Relaxed crystal structures

Bi2TeI (R-3m), relaxed in r2SCAN+rVV10:
{"group": "R-3m", "cell": {"a": 4.374, "c": 55.265}, "sites": [["Bi", "6c", 0, 0, 0.0585], ["Bi", "6c", 0, 0, 0.1818], ["Te", "6c", 0, 0, 0.3055], ["I", "6c", 0, 0, 0.4296]]}

BiTeF (P63mc), relaxed in r2SCAN+rVV10:
{"group": "P6_3mc", "cell": {"a": 4.154, "c": 10.791}, "sites": [["Bi", "2b", "1/3", "2/3", 0.5], ["Te", "2b", "1/3", "2/3", 0.8337], ["F", "2a", 0, 0, 0.077]]}

BiTeI (P42/mmc), relaxed in r2SCAN+rVV10:
{"group": "P4_2/mmc", "cell": {"a": 8.675, "c": 6.236}, "sites": [["Bi", "4j", 0.247, 0, 0], ["Te", "4l", 0.2588, 0, 0.5], ["I", "4k", 0.258, 0.5, 0.5]]}

TlBiTe2 (C2/m), relaxed in r2SCAN+rVV10:
{"group": "C2/m", "cell": {"a": 12.693, "b": 4.418, "c": 9.798, "beta": 89.49}, "sites": [["Bi", "4i", 0.3555, 0, 0.8628], ["Tl", "4i", 0.3911, 0, 0.3776], ["Te", "4i", 0.8731, 0, 0.1056], ["Te", "4i", 0.8659, 0, 0.6461]]}

BiTeF (R-3m), relaxed in r2SCAN+rVV10:
{"group": "R-3m", "cell": {"a": 4.179, "c": 31.536}, "sites": [["Bi", "6c", 0, 0, 0.3911], ["Te", "6c", 0, 0, 0.1145], ["F", "6c", 0, 0, 0.3056]]}

Bi3TeSe2F3 (Cm), relaxed in r2SCAN+rVV10:
{"group": "Cm", "cell": {"a": 7.065, "b": 12.253, "c": 5.648, "beta": 114.67}, "sites": [["Bi", "2a", 0.658, 0, 0], ["Bi", "4b", 0.1747, 0.1698, 0.0219], ["Te", "2a", 0.8924, 0, 0.6649], ["Se", "4b", 0.8965, 0.3303, 0.7035], ["F", "2a", 0.3839, 0, 0.1769], ["F", "4b", 0.8925, 0.164, 0.1742]]}
